Relaxed structures from a DFT study of a vacancy of Hf next to a vacancy of O in HfO2 (P21/c)

They can include metastable forms and reference structures, such as a clean host or a free molecule. Learned potentials proposed many of the starting structures, and made any amorphous part.

A periodic cell (Hf47O95, charge -2), relaxed in HSE06:
142
Lattice="-4.2463 10.3485 -5.2284 4.2463 10.3485 5.2284 11.134 -5.1742 -5.2284" pbc="T T T"
Hf 7.782 7.554 -8.938
O 6.227 6.472 -8.006
O 6.715 9.083 -7.77
O 6.685 3.942 -7.723
O 8.558 6.875 -7.085
O 8.538 1.693 -7.038
O 3.372 6.88 -7.044
Hf -0.003 7.978 -6.761
Hf 5.106 2.846 -6.74
Hf 5.141 7.961 -6.705
Hf 7.307 0.22 -6.311
Hf 2.217 5.387 -6.299
Hf 7.289 10.491 -6.285
Hf 2.227 10.555 -6.304
Hf 7.353 5.464 -6.211
O 8.998 -0.905 -6.042
O 3.883 4.263 -6.022
O 9.067 4.256 -6.046
O 3.833 9.391 -5.995
O -1.201 9.478 -6.045
O 9.027 9.385 -5.905
O 5.623 6.381 -5.484
O 10.898 -3.845 -5.372
O 5.758 1.324 -5.358
O 0.639 11.679 -5.35
O 10.885 1.319 -5.332
O 0.617 6.504 -5.34
O 10.908 6.515 -5.339
O 5.805 11.72 -5.332
O 10.891 11.692 -5.335
O 6.157 9.114 -5.249
O 6.247 3.821 -5.108
O 1.091 9.013 -5.113
O 8.065 0.865 -4.471
O 8.131 5.997 -4.461
O -2.16 11.238 -4.457
O 2.926 6.04 -4.419
O 2.97 11.231 -4.434
O 8.068 11.118 -4.336
Hf 9.729 4.968 -4.16
Hf -0.448 10.147 -4.152
Hf 9.896 10.291 -4.241
Hf 9.789 -0.227 -4.146
Hf 4.738 5.064 -4.124
Hf 4.713 10.066 -4.134
Hf 9.829 15.325 -4.123
Hf 6.892 2.38 -3.7
Hf 12.012 2.363 -3.676
Hf 1.768 7.543 -3.692
Hf 11.991 7.526 -3.712
Hf 1.78 12.708 -3.716
Hf 6.899 12.725 -3.692
Hf 12.058 12.774 -3.666
O 8.607 -1.69 -3.389
O 8.641 3.408 -3.413
O 3.506 3.488 -3.406
O -1.62 8.646 -3.412
O 3.449 8.63 -3.411
O 3.479 13.808 -3.403
O 8.638 13.802 -3.434
O -1.645 13.85 -3.383
O 10.45 1.225 -2.722
O 5.325 1.251 -2.744
O 0.176 6.423 -2.731
O 10.432 6.419 -2.697
O 10.553 9.05 -2.658
O 0.204 11.611 -2.736
O 10.498 11.628 -2.726
O 5.327 11.667 -2.75
O 5.31 16.779 -2.719
O 5.122 6.308 -2.564
O 5.795 -1.253 -2.51
O 0.656 3.923 -2.51
O 5.867 3.884 -2.502
O 10.949 3.891 -2.461
O 0.671 9.104 -2.5
O 0.685 14.273 -2.509
O 5.803 14.272 -2.499
O 5.671 9.221 -2.441
O 2.525 1.724 -1.824
O 7.665 1.672 -1.828
O 12.782 1.689 -1.774
O 2.46 6.92 -1.792
O 12.734 6.905 -1.823
O 2.513 12.058 -1.81
O 7.646 12.076 -1.815
O 2.517 17.255 -1.809
O 7.668 6.899 -1.703
Hf 4.293 7.956 -1.577
Hf -0.904 2.803 -1.545
Hf 4.254 2.831 -1.546
Hf 9.36 2.801 -1.515
Hf -0.873 7.977 -1.507
Hf -0.888 13.142 -1.536
Hf 4.244 13.13 -1.534
Hf 9.308 7.84 -1.413
Hf 1.34 0.231 -1.106
Hf 1.339 5.404 -1.085
Hf 11.593 5.366 -1.073
Hf 6.459 5.451 -1.136
Hf 1.348 10.541 -1.075
Hf 6.452 10.558 -1.117
Hf 1.37 15.734 -1.107
O 8.199 9.488 -0.87
O 3.031 4.29 -0.783
O 8.185 4.287 -0.792
O 13.319 4.32 -0.802
O 3.042 9.466 -0.774
O 3.06 14.657 -0.812
O 10.031 6.489 -0.059
O 4.891 11.674 -0.122
O 4.891 6.526 -0.047
O 0.203 3.839 0.088
O 5.352 3.838 0.108
O 10.505 3.866 0.138
O 0.259 8.999 0.118
O 5.383 9.022 0.135
O 10.5 9.003 0.104
O 0.279 14.214 0.088
O 5.344 14.185 0.12
O 0.248 19.368 0.111
O 7.186 6.025 0.836
O 2.071 6.052 0.809
O 12.35 6.058 0.802
O 2.075 11.239 0.812
O 7.208 11.218 0.804
O 2.059 16.411 0.791
Hf 8.897 4.946 1.102
Hf 3.809 4.971 1.081
Hf 3.804 10.127 1.068
Hf 8.918 10.138 1.067
Hf 3.783 15.314 1.087
Hf 6.017 7.546 1.523
Hf 6.057 12.738 1.522
Hf 11.167 7.545 1.565
O 2.598 8.642 1.832
O 7.751 8.626 1.783
O 2.544 13.846 1.823
O 4.445 6.433 2.531
O 4.448 11.622 2.483
O 4.92 9.104 2.723
Hf 3.337 7.995 3.682

A periodic cell (Hf47O95, charge -3, net moment 1 μB), relaxed in HSE06:
142
Lattice="-4.2463 10.3485 -5.2284 4.2463 10.3485 5.2284 11.134 -5.1742 -5.2284" pbc="T T T"
Hf 7.746 7.547 -8.948
O 6.181 6.55 -8.062
O 6.598 3.795 -7.879
O 6.712 9.109 -7.73
O 8.524 1.696 -7.055
O 3.397 6.877 -7.05
Hf -0.006 7.986 -6.757
Hf 5.16 2.865 -6.749
Hf 5.189 7.884 -6.735
Hf 7.338 0.209 -6.331
Hf 2.211 5.394 -6.309
Hf 2.245 10.549 -6.317
Hf 7.335 10.572 -6.322
O 9.202 4.305 -6.073
O 9.058 -0.897 -6.022
O 3.883 4.297 -6.022
O 3.947 9.448 -6.021
O 9.039 9.427 -6.014
O -1.18 9.497 -6.037
O 10.914 -3.851 -5.39
O 5.769 1.261 -5.366
O 0.614 6.508 -5.356
O 10.906 6.536 -5.363
O 5.77 11.688 -5.354
O 10.892 1.333 -5.341
O 0.657 11.676 -5.344
O 10.891 11.704 -5.335
O 5.548 6.637 -5.176
O 1.123 9.01 -5.12
O 6.296 9.063 -5.12
O 6.092 3.711 -5.042
O 8.111 11.271 -4.457
O 8.088 0.884 -4.445
O 2.9 6.017 -4.414
O 8.141 6.213 -4.376
O -2.176 11.223 -4.395
O 2.965 11.214 -4.427
Hf 9.638 4.995 -4.282
Hf 4.725 4.984 -4.187
Hf 4.688 10.114 -4.157
Hf 9.786 -0.219 -4.13
Hf -0.463 10.126 -4.134
Hf 9.791 10.126 -4.124
Hf 9.839 15.318 -4.092
Hf 6.875 2.372 -3.721
Hf 12.01 2.404 -3.703
Hf 1.775 7.534 -3.704
Hf 6.876 7.52 -3.733
Hf 12.011 7.526 -3.697
Hf 1.774 12.704 -3.707
Hf 6.912 12.733 -3.692
Hf 11.995 12.762 -3.679
O -1.603 8.588 -3.467
O 8.593 -1.675 -3.4
O 3.474 3.487 -3.38
O 8.585 3.473 -3.411
O 3.489 8.63 -3.409
O 8.586 8.71 -3.361
O -1.649 13.807 -3.385
O 3.477 13.805 -3.422
O 8.511 13.913 -3.375
O 5.321 1.259 -2.733
O 10.448 1.26 -2.731
O 0.233 6.399 -2.742
O 5.323 6.415 -2.655
O 10.475 6.433 -2.724
O 0.185 11.61 -2.731
O 5.326 11.615 -2.74
O 10.448 11.552 -2.72
O 5.323 16.791 -2.734
O 5.804 -1.248 -2.503
O 0.676 3.907 -2.488
O 5.813 3.919 -2.463
O 10.938 3.89 -2.48
O 0.69 9.099 -2.52
O 5.786 9.114 -2.495
O 10.949 9.065 -2.498
O 0.675 14.274 -2.491
O 5.768 14.276 -2.493
O 2.522 1.718 -1.805
O 7.648 1.7 -1.809
O 12.792 1.698 -1.828
O 12.799 6.849 -1.837
O 2.516 6.895 -1.8
O 7.624 6.898 -1.778
O 2.508 12.054 -1.825
O 7.661 12.051 -1.827
O 2.512 17.253 -1.801
Hf -0.894 2.796 -1.537
Hf 4.239 2.816 -1.531
Hf 9.357 2.818 -1.54
Hf -0.908 8.004 -1.525
Hf 4.245 7.975 -1.528
Hf 9.352 7.958 -1.539
Hf 4.224 13.142 -1.533
Hf -0.855 13.182 -1.534
Hf 1.335 0.214 -1.096
Hf 1.326 5.402 -1.084
Hf 6.45 5.397 -1.074
Hf 11.583 5.377 -1.096
Hf 1.316 10.539 -1.077
Hf 6.48 10.575 -1.101
Hf 1.335 15.758 -1.061
O 3.037 4.295 -0.775
O 8.165 4.298 -0.789
O 13.298 4.278 -0.771
O 3.069 9.489 -0.81
O 8.166 9.456 -0.777
O 3.041 14.644 -0.812
O 4.875 6.508 -0.081
O 10.004 6.483 -0.117
O 4.901 11.676 -0.132
O 0.234 3.842 0.118
O 5.348 3.843 0.136
O 10.475 3.846 0.119
O 0.352 9.017 0.116
O 5.372 9.012 0.115
O 10.49 8.988 0.108
O 0.241 14.212 0.127
O 5.342 14.182 0.117
O 0.27 19.389 0.068
O 7.194 6.044 0.825
O 2.073 6.059 0.802
O 12.338 6.073 0.776
O 2.097 11.24 0.782
O 7.211 11.231 0.799
O 2.068 16.374 0.802
Hf 3.775 4.961 1.1
Hf 8.92 4.961 1.09
Hf 3.802 10.139 1.071
Hf 8.933 10.131 1.075
Hf 3.783 15.307 1.087
Hf 6.015 7.549 1.535
Hf 11.173 7.54 1.527
Hf 6.043 12.737 1.53
O 2.623 8.65 1.82
O 7.732 8.638 1.819
O 2.607 13.806 1.815
O 4.449 6.43 2.514
O 4.466 11.603 2.477
O 4.936 9.099 2.715
Hf 3.35 7.992 3.705

A periodic cell (Hf47O95, charge -2), relaxed in DD-r2SCAN (22% exact exchange):
142
Lattice="-4.2408 10.328 -5.2028 4.2408 10.328 5.2028 11.0645 -5.164 -5.2028" pbc="T T T"
Hf 7.718 7.54 -8.895
O 6.169 6.456 -7.96
O 6.638 3.937 -7.688
O 6.666 9.067 -7.736
O 8.46 1.71 -6.985
O 3.322 6.886 -6.991
O 8.483 6.879 -7.033
Hf 5.065 2.834 -6.707
Hf 5.098 7.941 -6.671
Hf -0.021 7.958 -6.727
Hf 7.25 0.212 -6.283
Hf 2.186 5.372 -6.268
Hf 2.194 10.531 -6.273
Hf 7.235 10.466 -6.255
Hf 7.295 5.451 -6.18
O 8.954 -0.882 -6.032
O 3.86 4.272 -6.013
O 9.022 4.275 -6.035
O 3.815 9.397 -5.988
O -1.196 9.48 -6.034
O 8.978 9.384 -5.893
O 5.575 6.371 -5.451
O 10.823 -3.836 -5.34
O 5.71 1.322 -5.327
O 10.811 1.317 -5.301
O 0.592 6.493 -5.307
O 10.83 6.503 -5.305
O 0.613 11.659 -5.318
O 5.754 11.693 -5.302
O 10.817 11.671 -5.303
O 6.12 9.087 -5.221
O 6.206 3.809 -5.089
O 1.078 8.992 -5.092
O 7.998 0.839 -4.43
O 2.885 6.005 -4.381
O 8.054 5.96 -4.412
O -2.175 11.195 -4.418
O 2.928 11.187 -4.394
O 8.002 11.075 -4.295
Hf 9.832 10.27 -4.214
Hf 9.731 -0.224 -4.126
Hf 9.67 4.961 -4.136
Hf 4.703 5.051 -4.103
Hf 4.682 10.048 -4.113
Hf -0.455 10.128 -4.13
Hf 9.77 15.296 -4.102
Hf 6.849 2.376 -3.684
Hf 11.941 2.36 -3.659
Hf 1.748 7.529 -3.673
Hf 11.92 7.515 -3.692
Hf 1.76 12.684 -3.697
Hf 6.854 12.701 -3.674
Hf 11.986 12.75 -3.65
O 8.571 -1.71 -3.393
O 8.607 3.376 -3.417
O 3.492 3.46 -3.407
O -1.607 8.607 -3.414
O 3.436 8.594 -3.413
O 8.604 13.75 -3.438
O -1.632 13.802 -3.384
O 3.469 13.754 -3.405
O 5.285 1.246 -2.724
O 10.386 1.22 -2.702
O 0.162 6.406 -2.711
O 10.359 6.408 -2.678
O 0.189 11.583 -2.716
O 5.288 11.639 -2.731
O 10.432 11.603 -2.707
O 5.27 16.74 -2.699
O 5.088 6.29 -2.552
O 10.512 9.033 -2.641
O 5.765 -1.25 -2.502
O 0.653 3.915 -2.502
O 5.835 3.877 -2.495
O 10.893 3.889 -2.456
O 0.666 9.086 -2.491
O 0.681 14.246 -2.501
O 5.774 14.243 -2.492
O 5.645 9.202 -2.434
O 2.492 1.739 -1.798
O 7.607 1.691 -1.8
O 2.435 6.921 -1.768
O 12.649 6.913 -1.794
O 2.48 12.053 -1.781
O 7.59 12.071 -1.787
O 2.483 17.245 -1.779
O 12.701 1.703 -1.746
O 7.6 6.917 -1.653
Hf 4.273 7.937 -1.572
Hf -0.902 2.793 -1.537
Hf 4.23 2.82 -1.538
Hf 9.312 2.791 -1.507
Hf -0.874 7.958 -1.498
Hf -0.885 13.112 -1.528
Hf 4.22 13.099 -1.526
Hf 9.258 7.825 -1.4
Hf 1.329 0.225 -1.101
Hf 1.329 5.389 -1.081
Hf 6.421 5.433 -1.129
Hf 11.531 5.352 -1.067
Hf 1.336 10.515 -1.068
Hf 6.418 10.532 -1.112
Hf 1.359 15.701 -1.103
O 8.174 9.493 -0.882
O 3.028 4.299 -0.795
O 8.158 4.301 -0.808
O 13.266 4.333 -0.817
O 3.037 9.463 -0.786
O 3.058 14.649 -0.828
O 9.976 6.476 -0.051
O 4.861 11.651 -0.116
O 4.86 6.514 -0.044
O 0.21 3.828 0.083
O 5.335 3.828 0.102
O 10.46 3.852 0.131
O 0.264 8.978 0.115
O 5.363 9.001 0.128
O 10.455 8.98 0.1
O 0.281 14.183 0.086
O 5.323 14.153 0.114
O 0.254 19.327 0.105
O 2.051 6.02 0.822
O 12.278 6.022 0.818
O 2.052 11.194 0.828
O 7.161 11.173 0.82
O 2.037 16.356 0.807
O 7.133 5.982 0.859
Hf 8.858 4.937 1.099
Hf 3.796 4.964 1.076
Hf 3.789 10.108 1.063
Hf 8.879 10.121 1.064
Hf 3.77 15.285 1.083
Hf 5.992 7.532 1.514
Hf 6.029 12.713 1.514
Hf 11.115 7.531 1.558
O 2.604 8.604 1.808
O 7.736 8.582 1.753
O 2.553 13.796 1.796
O 4.424 6.417 2.523
O 4.426 11.595 2.476
O 4.911 9.086 2.704
Hf 3.334 7.975 3.667

A periodic cell (Hf47O95, charge -2), relaxed in r2SCAN:
142
Lattice="-4.2421 10.3633 -5.2226 4.2421 10.3633 5.2226 11.0983 -5.1817 -5.2226" pbc="T T T"
Hf 7.748 7.56 -8.93
O 6.191 6.478 -7.991
O 6.696 9.097 -7.761
O 6.668 3.952 -7.715
O 8.514 6.904 -7.056
O 8.492 1.717 -7.008
O 3.34 6.912 -7.014
Hf 5.088 2.848 -6.732
Hf -0.008 7.99 -6.75
Hf 5.123 7.972 -6.694
Hf 7.275 0.218 -6.309
Hf 2.199 5.394 -6.294
Hf 7.258 10.505 -6.28
Hf 2.209 10.572 -6.299
Hf 7.321 5.474 -6.204
O 8.982 -0.885 -6.058
O 9.05 4.289 -6.06
O -1.192 9.511 -6.058
O 3.878 4.289 -6.04
O 3.833 9.43 -6.013
O 9.006 9.416 -5.919
O 5.594 6.396 -5.469
O 10.853 -3.849 -5.362
O 5.728 1.328 -5.349
O 10.84 1.322 -5.322
O 0.598 6.516 -5.329
O 10.859 6.525 -5.328
O 0.619 11.699 -5.341
O 5.772 11.734 -5.324
O 10.848 11.71 -5.324
O 6.147 9.116 -5.235
O 6.232 3.822 -5.107
O 1.093 9.022 -5.109
O 8.025 0.842 -4.444
O 2.901 6.025 -4.395
O 8.079 5.982 -4.428
O -2.172 11.232 -4.431
O 2.943 11.225 -4.409
O 8.027 11.109 -4.307
Hf 9.698 4.975 -4.151
Hf 9.864 10.303 -4.231
Hf 9.761 -0.23 -4.14
Hf 4.724 5.066 -4.117
Hf 4.701 10.077 -4.127
Hf -0.448 10.159 -4.144
Hf 9.801 15.344 -4.116
Hf 6.867 2.38 -3.7
Hf 11.971 2.363 -3.675
Hf 1.757 7.55 -3.689
Hf 11.952 7.536 -3.708
Hf 1.768 12.722 -3.714
Hf 6.875 12.74 -3.69
Hf 12.018 12.789 -3.664
O 8.627 13.797 -3.453
O 8.595 -1.717 -3.407
O 8.629 3.388 -3.432
O 3.504 3.472 -3.423
O -1.608 8.637 -3.428
O 3.449 8.622 -3.428
O -1.632 13.848 -3.4
O 3.479 13.803 -3.42
O 5.299 1.25 -2.737
O 10.41 1.223 -2.714
O 0.163 6.428 -2.723
O 10.385 6.43 -2.691
O 0.19 11.622 -2.729
O 10.456 11.644 -2.719
O 5.301 11.676 -2.743
O 5.282 16.796 -2.711
O 5.102 6.317 -2.566
O 10.541 9.066 -2.65
O 5.786 -1.254 -2.509
O 0.662 3.929 -2.509
O 5.856 3.894 -2.504
O 10.925 3.903 -2.463
O 0.676 9.118 -2.499
O 0.69 14.295 -2.508
O 5.795 14.291 -2.499
O 5.669 9.229 -2.443
O 2.503 1.745 -1.801
O 7.629 1.698 -1.805
O 2.445 6.945 -1.773
O 12.683 6.936 -1.799
O 2.491 12.094 -1.786
O 7.611 12.112 -1.792
O 2.494 17.301 -1.785
O 12.734 1.708 -1.749
O 7.625 6.937 -1.674
Hf 4.287 7.969 -1.575
Hf -0.899 2.807 -1.54
Hf 4.245 2.835 -1.542
Hf 9.337 2.807 -1.512
Hf -0.871 7.99 -1.502
Hf 4.234 13.147 -1.53
Hf -0.882 13.162 -1.532
Hf 9.286 7.856 -1.407
Hf 1.332 0.231 -1.107
Hf 1.332 5.413 -1.086
Hf 11.557 5.375 -1.073
Hf 6.438 5.458 -1.136
Hf 1.339 10.555 -1.074
Hf 6.434 10.573 -1.118
Hf 1.363 15.758 -1.107
O 8.19 9.521 -0.884
O 3.035 4.315 -0.801
O 8.176 4.316 -0.813
O 13.295 4.348 -0.822
O 3.044 9.495 -0.792
O 3.065 14.698 -0.833
O 9.995 6.499 -0.054
O 4.869 11.69 -0.118
O 4.868 6.535 -0.048
O 0.213 3.84 0.087
O 5.351 3.84 0.104
O 10.487 3.865 0.134
O 0.268 9.007 0.117
O 5.378 9.03 0.13
O 10.483 9.01 0.103
O 0.286 14.228 0.087
O 5.339 14.2 0.117
O 0.257 19.391 0.108
O 2.056 6.041 0.827
O 12.306 6.042 0.825
O 2.057 11.231 0.834
O 7.179 11.211 0.825
O 2.042 16.412 0.813
O 7.153 6.008 0.858
Hf 8.878 4.949 1.104
Hf 3.805 4.975 1.082
Hf 3.797 10.138 1.069
Hf 8.9 10.15 1.07
Hf 3.78 15.332 1.089
Hf 6.002 7.553 1.519
Hf 6.04 12.752 1.519
Hf 11.137 7.552 1.563
O 2.605 8.633 1.813
O 7.747 8.614 1.761
O 2.555 13.842 1.8
O 4.426 6.438 2.53
O 4.429 11.634 2.484
O 4.921 9.118 2.717
Hf 3.335 8.006 3.681

A periodic cell (Hf47O95, charge -3, net moment 1 μB), relaxed in r2SCAN:
142
Lattice="-4.2421 10.3633 -5.2226 4.2421 10.3633 5.2226 11.0983 -5.1817 -5.2226" pbc="T T T"
Hf 7.711 7.555 -8.938
O 6.148 6.555 -8.042
O 6.584 3.811 -7.861
O 6.693 9.125 -7.724
O 8.478 1.724 -7.024
O 3.365 6.909 -7.023
Hf 5.144 2.872 -6.74
Hf 5.168 7.901 -6.726
Hf -0.012 8 -6.748
Hf 7.306 0.214 -6.325
Hf 2.195 5.405 -6.303
Hf 2.226 10.567 -6.312
Hf 7.303 10.59 -6.316
O 9.187 4.349 -6.087
O 9.038 -0.875 -6.037
O 3.879 4.323 -6.035
O -1.174 9.531 -6.05
O 3.938 9.482 -6.033
O 9.017 9.457 -6.026
O 10.867 -3.854 -5.379
O 5.736 1.27 -5.356
O 10.856 6.55 -5.35
O 10.844 1.34 -5.331
O 0.597 6.522 -5.345
O 0.637 11.697 -5.335
O 5.737 11.708 -5.344
O 10.844 11.724 -5.325
O 5.52 6.649 -5.174
O 1.122 9.021 -5.117
O 6.279 9.072 -5.116
O 6.09 3.722 -5.043
O 8.046 0.863 -4.419
O 2.88 6.01 -4.391
O -2.185 11.224 -4.375
O 2.937 11.211 -4.401
O 8.07 11.266 -4.431
Hf 9.611 4.996 -4.267
O 8.074 6.167 -4.318
Hf 4.717 4.99 -4.182
Hf 9.759 -0.22 -4.124
Hf -0.465 10.14 -4.129
Hf 4.672 10.128 -4.149
Hf 9.764 10.139 -4.118
Hf 9.814 15.341 -4.083
Hf 6.849 2.373 -3.719
Hf 11.97 2.405 -3.701
Hf 1.762 7.543 -3.701
Hf 6.843 7.531 -3.724
Hf 11.97 7.537 -3.695
Hf 1.761 12.722 -3.705
Hf 6.886 12.749 -3.69
Hf 11.956 12.781 -3.677
O -1.593 8.586 -3.48
O 8.577 -1.696 -3.419
O 8.577 3.445 -3.431
O 3.473 3.475 -3.397
O 3.486 8.625 -3.422
O 8.573 8.693 -3.382
O -1.64 13.809 -3.398
O 3.477 13.804 -3.439
O 8.501 13.91 -3.395
O 5.293 1.259 -2.727
O 10.407 1.259 -2.723
O 0.216 6.41 -2.735
O 5.293 6.424 -2.65
O 10.431 6.442 -2.72
O 0.172 11.625 -2.724
O 5.297 11.629 -2.733
O 10.405 11.572 -2.715
O 5.294 16.813 -2.727
O 5.793 -1.246 -2.504
O 0.68 3.918 -2.488
O 5.805 3.929 -2.466
O 10.911 3.905 -2.485
O 0.694 9.116 -2.52
O 5.776 9.131 -2.494
O 10.925 9.085 -2.499
O 0.68 14.298 -2.492
O 5.761 14.3 -2.493
O 2.5 1.742 -1.785
O 7.611 1.726 -1.784
O 12.743 1.721 -1.804
O 2.494 6.925 -1.778
O 12.748 6.883 -1.814
O 2.485 12.094 -1.802
O 7.624 12.091 -1.805
O 2.489 17.301 -1.778
O 7.581 6.94 -1.742
Hf -0.891 2.804 -1.533
Hf 4.228 2.824 -1.528
Hf 9.333 2.823 -1.535
Hf -0.907 8.025 -1.52
Hf 4.232 7.991 -1.522
Hf 9.327 7.973 -1.533
Hf -0.849 13.202 -1.532
Hf 4.214 13.165 -1.529
Hf 1.326 0.218 -1.097
Hf 1.315 5.413 -1.085
Hf 6.427 5.409 -1.074
Hf 11.547 5.388 -1.097
Hf 1.305 10.558 -1.077
Hf 6.457 10.596 -1.1
Hf 1.326 15.784 -1.061
O 3.038 4.322 -0.793
O 8.156 4.329 -0.811
O 13.274 4.307 -0.792
O 3.069 9.524 -0.828
O 8.157 9.496 -0.799
O 3.045 14.689 -0.832
O 4.85 6.522 -0.078
O 9.968 6.497 -0.114
O 4.877 11.698 -0.127
O 0.242 3.845 0.114
O 5.343 3.847 0.131
O 10.457 3.85 0.115
O 0.359 9.024 0.113
O 5.366 9.024 0.112
O 10.471 9.001 0.104
O 0.25 14.232 0.123
O 5.338 14.203 0.114
O 0.277 19.415 0.068
O 2.054 6.049 0.821
O 7.161 6.03 0.847
O 12.294 6.062 0.796
O 2.077 11.237 0.802
O 7.179 11.228 0.819
O 2.05 16.38 0.822
Hf 3.768 4.967 1.101
Hf 8.901 4.968 1.091
Hf 8.913 10.145 1.076
Hf 3.795 10.153 1.073
Hf 3.776 15.33 1.089
Hf 11.141 7.55 1.523
Hf 5.997 7.559 1.531
Hf 6.025 12.756 1.526
O 2.63 8.642 1.798
O 7.726 8.631 1.795
O 2.614 13.807 1.793
O 4.43 6.437 2.515
O 4.446 11.619 2.479
O 4.935 9.116 2.71
Hf 3.348 8.007 3.704
